Relaxed point defects in LuThGe2 (Cmcm)

Each is one defect in a periodic cell, named by the atoms that it adds and removes. Nearby atoms may have rearranged, and its site needn't be the most stable one. Unless it was free, the lattice is the bulk crystal's, which may come from another functional.

One Lu vacancy (Ge24Lu11Th12), relaxed in r2SCAN:
47
Lattice="8.6131 0 -4.0929 -2.1533 -11.2884 0 -6.4598 11.2884 -8.1859" pbc="T T T"
Ge 0.005 4.13 -11.255
Th 0.001 7.171 -11.254
Ge -0.022 10.423 -11.259
Lu 0.006 -1.294 -9.25
Ge -2.134 0.849 -9.188
Ge 2.135 0.859 -9.189
Th -2.133 4.101 -9.214
Th 2.144 4.134 -9.216
Ge -2.154 7.125 -9.203
Ge 2.153 7.174 -9.212
Lu -2.155 9.896 -9.208
Th -2.149 -4.107 -7.16
Th 2.154 -4.11 -7.164
Ge -2.156 -0.938 -7.178
Ge 2.172 -0.937 -7.183
Ge -6.44 -0.849 -7.157
Lu -4.274 1.373 -7.155
Lu 4.305 1.38 -7.165
Ge -4.316 4.144 -7.173
Ge 0.006 4.147 -7.171
Ge 4.309 4.153 -7.163
Th -4.312 7.187 -7.163
Lu 0 1.38 -7.147
Th 0.004 -7.175 -5.114
Th 4.325 -7.187 -5.11
Ge -4.312 -4.157 -5.122
Ge 4.307 -4.166 -5.114
Ge 0.004 -4.141 -5.113
Lu -4.289 -1.39 -5.12
Lu 0.002 -1.376 -5.117
Lu 4.286 -1.394 -5.113
Ge 6.474 0.849 -5.143
Ge -2.162 0.951 -5.109
Ge 2.156 0.955 -5.128
Th -2.152 4.115 -5.121
Lu 2.115 -9.926 -3.077
Ge 2.167 -7.161 -3.061
Ge -2.154 -7.142 -3.063
Th -2.154 -4.106 -3.071
Th 2.153 -4.116 -3.064
Ge 2.155 -0.941 -3.058
Lu -0.004 1.378 -3.088
Ge -2.174 -0.943 -3.047
Ge -0.025 -10.431 -1.04
Th -0.014 -7.158 -1.022
Ge 0 -4.117 -1.022
Lu -0.003 -1.294 -0.98

One Th vacancy (Ge24Lu12Th11), relaxed in r2SCAN:
47
Lattice="8.6131 0 -4.0929 -2.1533 -11.2884 0 -6.4598 11.2884 -8.1859" pbc="T T T"
Lu 0.041 1.362 -11.253
Ge -0.016 4.102 -11.257
Ge -0.006 10.488 -11.254
Ge -2.089 7.143 -9.337
Ge 2.18 7.119 -9.295
Lu 0.008 -1.401 -9.243
Ge -2.151 0.918 -9.218
Ge 2.171 0.91 -9.199
Th -2.141 4.146 -9.229
Th 2.148 4.111 -9.229
Lu -2.148 9.894 -9.246
Th 2.149 -4.115 -7.163
Ge -2.149 -0.956 -7.227
Ge -6.427 -0.942 -7.166
Ge 2.154 -0.937 -7.164
Lu -4.294 1.379 -7.164
Lu -0.006 1.381 -7.154
Lu 4.315 1.382 -7.163
Ge -4.294 4.16 -7.172
Ge 0.003 4.165 -7.18
Ge 4.301 4.157 -7.162
Th -4.244 7.174 -7.191
Th 0.009 7.179 -7.233
Th -0.011 -7.169 -5.116
Th 4.308 -7.151 -5.1
Ge -4.271 -4.146 -5.11
Ge -0.038 -4.145 -5.122
Lu -4.274 -1.379 -5.115
Lu -0.029 -1.373 -5.118
Lu 4.299 -1.391 -5.076
Ge 2.148 0.927 -5.122
Ge 6.455 0.923 -5.105
Ge -2.153 0.989 -5.117
Th -2.147 4.108 -5.116
Ge 4.273 -4.153 -5.034
Lu 2.115 -9.89 -3.068
Ge -2.161 -7.117 -3.054
Ge 2.138 -7.117 -3.064
Ge 2.123 -0.927 -3.062
Lu -0.012 1.387 -3.079
Th -2.165 -4.104 -3
Th 2.085 -4.096 -3.039
Ge -2.159 -0.956 -3.005
Ge 0.006 -10.367 -1.026
Th -0.016 -7.164 -1.005
Lu -0.006 -1.393 -0.989
Ge -0.066 -4.153 -0.894

One Ge vacancy (Ge23Lu12Th12), relaxed in r2SCAN:
47
Lattice="8.6131 0 -4.0929 -2.1533 -11.2884 0 -6.4598 11.2884 -8.1859" pbc="T T T"
Lu -0.07 1.332 -11.256
Ge -0.008 4.111 -11.258
Th -0.006 7.048 -11.257
Ge -2.161 0.743 -9.229
Ge 2.138 0.96 -9.206
Th -2.159 4.083 -9.193
Th 2.147 4.115 -9.203
Ge -2.137 7.133 -9.205
Ge 2.124 7.154 -9.214
Lu 0.034 -1.37 -9.071
Lu -2.23 9.906 -9.063
Th 2.151 -4.104 -7.163
Ge 2.154 -0.897 -7.157
Lu 4.347 1.406 -7.178
Ge -4.314 4.176 -7.162
Ge 0.001 4.169 -7.158
Ge 4.305 4.174 -7.166
Th -4.329 7.191 -7.164
Th -2.155 -4.105 -7.146
Ge -6.562 -0.914 -7.14
Ge -2.171 -0.922 -7.129
Lu -4.287 1.407 -7.147
Lu -0.038 1.406 -7.15
Lu 4.272 -1.38 -5.249
Th 0.011 -7.168 -5.116
Th 4.304 -7.204 -5.133
Ge 4.327 -4.155 -5.117
Ge -4.323 -4.131 -5.12
Ge 0.015 -4.143 -5.109
Lu -4.328 -1.359 -5.119
Lu 0.018 -1.365 -5.114
Ge 6.468 0.742 -5.096
Ge -2.156 0.983 -5.118
Ge 2.166 0.952 -5.122
Th -2.157 4.131 -5.117
Lu 2.225 -9.951 -3.073
Ge 2.166 -7.165 -3.069
Ge -2.149 -7.124 -3.072
Th -2.154 -4.108 -3.085
Th 2.174 -4.124 -3.067
Ge -2.138 -0.924 -3.105
Ge 2.255 -0.921 -3.096
Lu -0.023 1.402 -3.086
Lu 0.076 -1.38 -1.177
Ge -0.003 -10.345 -1.026
Th 0.005 -7.19 -1.032
Ge -0.021 -4.145 -1.024
